Relaxed structures from a DFT study of an O vacancy near the interface of amorphous HfO2 on amorphous In3GaZn2O8

They can include metastable forms and reference structures, such as a clean host or a free molecule. Learned potentials proposed many of the starting structures, and made any amorphous part.

A periodic cell (Ga20Hf80In60O319Zn40), relaxed in HSE06:
519
Lattice="11 11 0 -11 11 0 0 0 26.6804" pbc="T T T"
O 4.336 5.784 0.326
In 1.715 9.244 0.264
O 4.342 16.784 0.323
In 1.716 20.243 0.264
O -5.958 11.033 0.531
O 5.046 11.029 0.53
O -7.522 8.29 0.715
O 3.474 8.29 0.719
Ga 0.83 4.077 0.755
Ga 0.831 15.076 0.753
O -0.493 5.397 0.917
O -0.491 16.396 0.92
In -1.362 1.824 0.956
In -1.359 12.824 0.955
O 0.404 7.788 1.116
Zn -5.935 12.89 1.11
Zn 5.069 12.887 1.108
O 0.407 18.786 1.116
O -3.968 5.312 1.427
Zn -4.099 7.399 1.418
Zn 6.901 7.398 1.423
O -3.968 16.311 1.429
O -3.573 9.676 1.465
O 7.428 9.675 1.472
O -2.146 7.359 1.563
O -2.145 18.358 1.566
In -1.392 9.401 1.792
In -1.392 20.401 1.793
O 0.601 2.59 1.914
O 0.696 10.218 1.897
In -9.098 11.943 1.931
In 1.904 11.945 1.929
O 0.602 13.589 1.912
O 0.696 21.216 1.897
O 1.938 5.068 1.968
In -6.151 9.525 1.959
In 4.848 9.523 1.96
O 1.941 16.067 1.964
In 3.658 6.531 2.106
In 3.66 17.531 2.103
Zn -3.787 11.417 2.3
Zn 7.214 11.415 2.31
In -2.103 5.278 2.353
Ga 0.73 6.464 2.4
O -7.442 13.156 2.437
O 3.561 13.156 2.436
Zn -5.063 15.137 2.444
Zn 5.938 15.136 2.442
In -2.103 16.276 2.355
Ga 0.731 17.461 2.4
O -1.768 11.415 2.483
O 9.233 11.415 2.484
O -4.553 13.291 2.514
O 6.447 13.29 2.514
O -1.826 3.216 2.773
O -5.622 7.633 2.755
O 5.376 7.631 2.759
O -1.825 14.215 2.776
O -7.892 10.412 2.924
O 3.107 10.413 2.924
Zn 3.022 3.823 3.272
O 2.114 7.366 3.263
Zn 3.023 14.824 3.27
O 2.116 18.364 3.261
O 4.603 5.043 3.443
O 4.605 16.044 3.44
O -5.237 10.711 3.549
O 5.761 10.709 3.553
O -0.512 5.987 3.655
In 1.52 9.258 3.693
O -0.509 16.984 3.656
In 1.521 20.255 3.692
O -0.755 9.106 3.884
Zn -6.798 11.847 3.851
Zn 4.201 11.847 3.852
O -0.755 20.104 3.884
In 0.002 3.352 4.005
Zn -3.235 13.447 3.975
Zn 7.767 13.448 3.974
In 0.002 14.353 4.007
O -3.109 5.634 4.242
O -3.108 16.634 4.244
O 0.649 1.284 4.315
O 0.649 12.286 4.318
In -1.072 11.124 4.526
In 9.928 11.121 4.527
In -5.244 6.587 4.662
In 5.755 6.587 4.664
In -1.78 7.397 4.671
In -1.779 18.395 4.671
O 1.846 3.996 4.758
O 1.848 14.997 4.757
O -3.737 8.106 4.868
O 7.264 8.106 4.868
O -3.004 11.685 4.947
O 7.995 11.684 4.944
In -4.386 9.944 5.325
In 6.614 9.942 5.328
O -7.546 12.315 5.51
O 3.454 12.314 5.513
O -1.201 3.682 5.641
O -1.2 14.684 5.643
O 3.814 6.911 5.673
O -9.175 9.296 5.742
O 1.825 9.3 5.743
O -3.938 14.103 5.688
O 7.062 14.102 5.686
O 3.816 17.908 5.672
Ga -2.913 4.661 5.855
Ga -2.913 15.661 5.857
In 2.594 5.261 6.221
In 2.594 16.26 6.222
O -6.279 9.71 6.321
O 4.722 9.71 6.325
In -9.488 12.105 6.258
In 1.513 12.105 6.262
O -4.688 5.522 6.352
O -4.688 16.525 6.354
Ga -7.668 8.47 6.513
Ga 3.331 8.472 6.515
O -0.37 11.018 6.534
O 10.63 11.016 6.534
O -1.113 7.912 6.553
O -1.115 18.91 6.554
Ga -6.757 11.405 6.918
Ga 4.243 11.405 6.92
Zn -5.496 14.602 6.881
Zn 5.504 14.598 6.879
Zn 0.3 9.16 6.981
In -3.389 12.429 6.957
In 7.612 12.428 6.953
Zn 0.299 20.157 6.98
O -3.582 10.365 7.206
O 7.424 10.364 7.208
O -5.448 12.576 7.401
O 5.555 12.573 7.403
O 3.83 4.268 7.498
O -2.192 5.301 7.457
O 1.012 5.501 7.483
O 3.83 15.261 7.497
O -2.194 16.3 7.46
O 1.013 16.498 7.486
In -0.431 3.96 7.664
In -0.432 14.96 7.668
O 0.839 2.237 7.919
Ga -1.855 7.032 7.945
O -8.28 11.274 7.913
O 2.723 11.274 7.92
O 0.841 13.235 7.926
Ga -1.859 18.032 7.946
O -1.93 2.303 8.068
O -1.93 13.304 8.071
Zn -4.639 6.051 8.172
O 2.805 8.105 8.246
Zn -4.644 17.058 8.175
O 2.805 19.102 8.244
In -0.708 11.57 8.573
In 10.291 11.567 8.572
O -3.466 7.548 8.74
O 7.533 7.553 8.745
O -4.672 15.086 8.813
O 6.331 15.079 8.809
O 0.466 9.756 8.868
O 0.466 20.752 8.867
Zn 1.47 6.711 8.976
Zn 1.468 17.708 8.979
In -3.976 9.653 9.089
In 7.031 9.66 9.095
O -0.591 7.013 9.29
O -0.596 18.009 9.291
Zn -5.583 12.32 9.419
Zn 5.421 12.316 9.42
Zn -8.876 12.921 9.358
Zn 2.125 12.92 9.369
In 4.3 4.463 9.546
In -8.395 9.773 9.527
In 2.606 9.774 9.536
In 4.302 15.458 9.544
O -5.988 10.387 9.574
O 5.022 10.381 9.582
In -2.981 3.353 9.744
O -1.974 10.037 9.736
O 9.031 10.037 9.745
O 7.288 12.248 9.73
O -3.715 12.258 9.727
In -2.985 14.358 9.75
O -0.968 4.227 9.788
O -5.737 6.412 9.828
O 5.262 6.422 9.832
O -0.972 15.227 9.792
O 3.984 13.448 9.894
O -7.022 13.453 9.887
O 2.655 16.642 10.25
O 2.653 5.647 10.25
Ga -0.505 8.795 10.261
Ga -0.505 19.789 10.262
O -0.584 1.191 10.52
O -0.582 12.189 10.524
O 1.33 8.034 10.714
O -8.691 11.436 10.738
O 2.316 11.435 10.749
O 1.321 19.021 10.711
Ga -1.204 5.896 10.776
Ga -1.206 16.895 10.781
In -4.003 7.045 10.986
In 6.999 7.053 10.99
In 3.764 7.175 11.134
In 3.769 18.169 11.13
O 1.643 2.954 11.186
O -2.996 5.263 11.156
O -4.364 9.061 11.158
O 6.663 9.078 11.184
O 1.644 13.949 11.188
O -2.998 16.264 11.166
O -1.841 7.655 11.324
In -2.487 11.579 11.251
In 8.514 11.581 11.26
O -1.839 18.654 11.328
O -7.434 9.135 11.534
O 3.58 9.139 11.549
Ga -5.845 10.121 11.538
Ga 5.168 10.126 11.547
In -0.394 3.02 11.581
In -0.395 14.02 11.581
O -2.489 2.705 11.764
Zn -10.248 11.374 11.845
O -2.491 13.702 11.77
Zn 0.754 11.379 11.852
In -7.448 12.91 11.923
In 3.572 12.908 11.933
O 4.037 4.058 12.111
In 2.026 4.773 12.109
O -0.206 9.681 12.084
O 4.037 15.057 12.117
In 2.027 15.768 12.107
O -0.202 20.676 12.083
O -0.13 5.227 12.165
O -5.586 11.876 12.22
O 5.432 11.872 12.237
O -0.131 16.222 12.168
O -5.603 6.741 12.544
O 5.397 6.739 12.542
In 1.313 8.319 12.788
In 1.319 19.312 12.783
Zn -2.961 4.212 12.894
Zn -2.957 15.208 12.907
O -2.947 10.695 13.024
In -1.889 8.793 13.079
O 8.103 10.741 13.075
In -1.878 19.793 13.086
O -0.182 1.501 13.152
O 2.586 6.587 13.172
O -0.172 12.515 13.161
O 2.592 17.581 13.174
Ga 4.97 5.086 13.272
Ga 4.964 16.092 13.279
O -8.394 11.999 13.56
O 2.62 12.006 13.57
O -5.801 9.854 13.67
O 5.219 9.856 13.685
O -4.61 15.093 13.805
O 6.388 15.092 13.79
O -0.31 7.488 13.861
O -0.303 18.484 13.857
O 1.222 3.927 13.95
Zn -5.137 8.046 13.978
Zn 5.869 8.038 13.971
O 1.231 14.93 13.954
O -3.277 7.745 14.1
O 7.729 7.74 14.091
Hf -4.643 11.415 14.21
Zn -7.63 10.365 14.334
Zn 3.382 10.37 14.34
Hf 6.382 11.389 14.26
O -1.815 4.612 14.407
Hf -0.034 5.577 14.37
O -1.807 15.599 14.42
Hf -0.03 16.576 14.373
O -8.768 8.767 14.645
O 2.234 8.771 14.649
Hf 1.178 2.023 14.683
Zn -1.212 11.744 14.701
Zn 9.76 11.718 14.69
Hf 1.195 13.031 14.69
O 4.312 5.298 15.006
O 4.325 16.299 15.018
O -5.787 12.927 15.097
O 5.22 12.913 15.092
Hf 3.125 6.993 15.339
Hf 3.126 17.992 15.342
O -10.525 10.96 15.41
O 0.487 10.957 15.395
O -2.927 11.466 15.386
O 8.116 11.284 15.507
O -0.584 2.439 15.624
Zn -2.706 6.718 15.566
Zn -2.71 17.732 15.577
O -6.115 7.976 15.672
O 4.888 7.966 15.661
O -0.553 13.451 15.668
O 1.478 5.913 15.817
Hf -5.178 14.904 15.778
Hf 5.847 14.875 15.764
O 1.478 16.913 15.826
O -5.132 10.765 16.185
O 5.819 10.754 16.186
O -8.548 13.369 16.23
O 2.469 13.398 16.234
O -0.997 5.946 16.259
O -7.88 10.721 16.29
O 3.104 10.733 16.296
O -0.993 16.966 16.254
Hf -1.756 3.855 16.416
O -4.013 5.421 16.384
O -3.517 13.816 16.395
O 7.504 13.765 16.35
Hf -1.747 14.875 16.438
O -4.047 16.458 16.389
Hf 1.367 9.744 16.677
Hf -9.635 9.75 16.682
Hf -6.659 12.214 16.845
Hf 4.346 12.217 16.851
O -3.36 7.929 17.065
O 7.639 7.949 17.059
Hf -5.187 8.928 17.199
Hf 5.803 8.921 17.186
O 2.482 7.832 17.26
Hf -3.219 11.923 17.315
O -6.341 14.392 17.341
O 4.705 14.377 17.342
O 2.458 18.834 17.255
O -0.208 8.292 17.384
Hf 7.801 11.871 17.384
O -0.236 19.35 17.358
O 0.137 4.096 17.583
Hf 0.641 6.416 17.64
O 0.127 15.125 17.604
Hf 0.637 17.45 17.642
O -1.536 10.693 17.671
Hf 2.017 3.312 17.913
Hf 2.001 14.327 17.913
O -1.683 1.984 18.196
O -2.374 4.594 18.224
O -1.76 13.089 18.249
O -2.364 15.675 18.218
Hf -3.909 6.006 18.347
Hf -1.963 8.813 18.343
O -5.055 12.273 18.328
O 5.939 12.255 18.346
Hf -1.966 19.866 18.336
O -5.688 7.384 18.428
O 5.306 7.393 18.429
Hf -3.911 17.041 18.354
O -6.501 9.889 18.523
O 4.497 9.891 18.526
O -3.782 10.022 18.522
O 7.228 10.029 18.482
O -9.742 10.696 18.474
O 1.28 10.681 18.477
O 2.177 5.184 18.708
O -7.634 12.883 18.676
O 3.36 12.908 18.685
O 2.175 16.197 18.702
O 0.89 13.142 19.124
O 0.91 2.158 19.155
Hf -0.522 11.578 19.231
Hf -0.535 0.536 19.258
O -5.018 15.819 19.318
O 5.98 15.815 19.336
Hf -0.928 3.659 19.426
Hf -7.367 8.151 19.403
Hf 3.617 8.15 19.393
Hf -5.755 14.005 19.446
Hf 5.245 13.997 19.449
Hf -0.955 14.693 19.435
O -0.31 5.868 19.496
O -2.641 7.175 19.488
O -0.313 16.905 19.501
O -2.661 18.238 19.506
O 1.518 18.736 19.747
O 1.506 7.728 19.752
O -0.989 9.497 20
Hf -5.113 10.701 20.026
Hf 5.883 10.696 20.025
O -0.956 20.473 19.983
Hf -8.516 11.702 20.096
Hf 2.491 11.688 20.087
O 6.832 13.447 20.511
O -4.172 13.461 20.516
Hf 1.532 5.787 20.633
Hf 1.531 16.796 20.631
O -1.175 1.947 20.701
O -2.27 4.492 20.729
O 3.627 6.563 20.654
O -8.284 9.734 20.74
O 2.712 9.725 20.74
O -6.488 12.043 20.727
O 4.514 12.031 20.729
O -1.171 12.96 20.706
O -2.287 15.528 20.729
O 3.63 17.559 20.657
O -5.936 9.028 20.905
O 5.062 9.03 20.908
O 0.478 4.006 21.045
O -10.368 11.191 21.028
O 0.633 11.199 21.001
O 0.487 15.008 21.024
Hf -1.69 6.334 21.134
O -6.7 14.696 21.15
Hf -1.697 17.37 21.129
Hf 0.705 9.084 21.188
O 4.305 14.688 21.155
Hf 0.716 20.087 21.197
O -3.689 10.634 21.381
O 7.331 10.622 21.356
O -8.701 12.938 21.73
O 2.301 12.934 21.716
O 0.11 6.986 21.875
O 0.113 17.993 21.88
Hf -3.508 14.505 22.002
Hf 7.493 14.496 21.996
Hf 0.313 2.156 22.081
O -2.944 7.608 22.094
Hf 0.319 13.161 22.076
O -2.953 18.618 22.111
Hf 4.392 5.499 22.23
Hf 4.394 16.493 22.231
O -4.587 5.215 22.388
O -4.59 16.22 22.393
O 2.259 5.642 22.534
O 2.258 16.641 22.533
Hf 3.899 9.147 22.599
Hf -7.095 9.15 22.601
Hf -2.784 9.523 22.657
Hf 8.207 9.532 22.67
Hf -6.843 13.156 22.655
Hf 4.155 13.152 22.656
O 1.961 8.569 22.82
O -0.768 9.407 22.796
O 1.971 19.567 22.826
O -0.779 20.41 22.797
O -2.141 5.359 23.075
O -6.789 11.045 23.124
O 4.209 11.041 23.124
O -2.141 16.366 23.077
O -2.101 2.619 23.278
O -6.204 7.379 23.271
O 4.788 7.379 23.273
O -4.802 13.369 23.259
O 6.197 13.362 23.256
O -2.101 13.625 23.278
O 4.04 4.056 23.638
O 4.039 15.052 23.639
O 0.598 0.685 23.726
O 0.598 11.689 23.718
O 0.426 3.255 23.821
Hf -3.728 6.589 23.796
Hf 1.352 6.872 23.82
O 0.426 14.26 23.815
Hf -3.728 17.59 23.804
Hf 1.353 17.87 23.821
O -2.379 10.915 24.241
O 8.617 10.919 24.249
O -3.71 8.649 24.257
O 7.279 8.651 24.271
Hf -1.28 4.219 24.552
O -7.787 12.834 24.566
O 3.21 12.83 24.561
Hf -1.282 15.224 24.551
Hf -0.483 10.256 24.685
Hf -3.457 12.706 24.669
Hf 7.539 12.708 24.674
Hf -0.485 21.256 24.689
O -7.245 9.213 24.847
O 3.748 9.211 24.849
O -0.062 5.918 24.906
O -4.858 11.201 24.943
O 6.139 11.201 24.943
O -0.06 16.918 24.91
O -5.236 5.812 24.999
O 5.762 5.816 25.005
O 2.812 6.316 25.044
O 2.816 17.314 25.042
O 0.593 8.514 25.239
O 0.592 19.515 25.239
Hf 1.171 1.908 25.261
Hf -6.867 11.128 25.268
Hf 4.13 11.125 25.267
Hf 1.17 12.911 25.256
O -2.964 3.515 25.479
O -2.577 6.253 25.477
O -2.964 14.514 25.479
O -2.575 17.25 25.483
Hf 3.848 4.347 25.605
Hf -6.503 7.402 25.586
Hf 4.494 7.402 25.591
Hf 3.851 15.346 25.606
Hf -3.694 9.9 26.071
Hf 7.299 9.903 26.08
O -0.15 0.578 26.195
O -0.407 3.128 26.211
O -1.695 9.158 26.213
O -0.147 11.579 26.188
O -0.406 14.129 26.208
O -1.699 20.158 26.217
O 2.161 3.521 26.28
Zn -4.238 4.695 26.304
O 2.163 14.52 26.277
Zn -4.24 15.691 26.307
Hf -0.969 7.117 26.36
O -5.736 14.201 26.411
O 5.266 14.198 26.408
Hf -0.969 18.118 26.363
O -4.949 8.312 26.549
O -8.621 11.298 26.506
O 2.381 11.299 26.507
O 6.044 8.315 26.561
O -3.038 11.969 26.623
O 7.956 11.971 26.627
